Relaxed structures from a DFT study of NMe3 adsorbed on amorphous SiO2 with 4.1 OH per nm²

They can include metastable forms and reference structures, such as a clean host or a free molecule. Learned potentials proposed many of the starting structures, and made any amorphous part.

A slab (C3H21NO60Si29), relaxed in r2SCAN+rVV10 with the first 34 atoms held:
114
Lattice="12.0481 0 0 -0.1842 12.0409 0 0 0 32" pbc="T T F"
H 6.495 8.504 5
H 1.397 2.37 5.221
H 5.891 4.253 5.189
H 11.44 11.547 5.236
O 0.269 11.591 5.618
O 0.771 2.226 5.933
O 8.161 3.645 6.092
H 10.633 4.226 6.212
Si 6.606 3.958 6.436
Si 6.571 8.685 6.449
Si 0.771 0.764 6.654
O 7.192 10.182 6.744
H 2.94 4.14 6.884
Si 9.444 3.98 7.027
O 5.941 2.668 7.147
O 7.549 7.546 7.092
O 5.076 8.57 7.086
O 2.237 0.405 7.21
O 6.488 5.182 7.481
O 9.145 0.083 7.704
O 11.695 0.874 7.784
O 9.067 5.368 7.81
O 3.884 10.753 7.875
O 9.703 2.679 7.951
Si 7.654 6.183 7.968
Si 7.948 10.878 8
Si 3.326 0.06 8.346
Si 10.2 1.178 8.301
Si 4.285 9.267 8.312
O 8.806 9.659 8.647
O 2.967 8.441 8.835
O 6.863 11.426 9.101
O 5.329 9.28 9.562
O 2.308 11.819 9.685
Si 3.02 4.296 8.326
O 3.054 5.893 8.442
O 4.472 1.158 8.656
Si 5.363 2.509 8.661
O 4.377 3.733 8.995
O 1.797 3.616 9.149
O 7.311 6.457 9.519
Si 2.865 7.015 9.555
O 6.539 2.611 9.776
O 10.343 1.097 9.903
O 1.407 6.772 10.221
Si 9.175 9.481 10.224
O 11.721 3.278 10.549
O 10.647 10.034 10.518
O 4.132 7.03 10.581
Si 1.287 3.32 10.659
O 8.999 7.969 10.744
Si 7.082 11.502 10.708
O 9.03 3.174 10.761
Si 10.441 2.365 10.921
Si 4.975 8.394 10.919
Si 7.595 2.442 10.994
Si 7.673 7.062 10.965
Si 1.993 0.286 11.134
O 7.949 0.866 11.064
O 8.133 10.349 11.11
O 1.951 1.926 11.206
O 0.307 11.818 11.363
O 6.404 7.931 11.529
O 1.684 4.586 11.636
Si 1.151 6.139 11.692
O 5.826 11.347 11.714
Si 11.384 10.629 11.828
O 3.997 9.252 11.873
O 7.998 5.911 12.034
O 11.685 6.188 12.261
O 2.73 11.608 12.261
O 10.726 1.828 12.408
O 0.185 9.375 12.393
O 7.037 2.819 12.464
O 1.927 7.2 12.666
O 10.319 11.285 12.884
Si 3.359 10.275 12.959
H 7.905 10.299 13.322
Si 1.123 8.465 13.352
Si 5.922 11.34 13.373
Si 10.222 0.746 13.495
Si 8.59 5.628 13.514
H 2.233 2.975 13.624
O 9.255 4.156 13.625
O 8.69 1.099 13.844
Si 7.299 1.962 13.848
O 6.163 0.81 13.908
Si 11.313 6.432 13.861
O 9.72 6.738 13.895
O 2.271 9.476 13.873
O 7.125 10.388 13.878
O 4.539 10.735 13.942
H 10.127 4.154 14.066
H 3.09 5.131 14.051
O 0.114 7.736 14.396
H 6.686 6.32 14.514
O 7.36 5.642 14.59
C 2.061 2.801 14.684
O 11.616 5.102 14.702
O 11.113 0.865 14.849
H 1.189 2.157 14.803
H 0.545 4.695 14.905
H 2.942 2.3 15.105
H 7.196 3.829 15.075
C 2.938 5.004 15.123
O 7.096 2.869 15.154
N 1.817 4.087 15.35
H 10.659 1.222 15.614
H 3.862 4.613 15.567
H 2.709 5.975 15.565
C 1.598 3.89 16.785
H 0.747 3.225 16.93
H 2.481 3.451 17.266
H 1.375 4.85 17.252
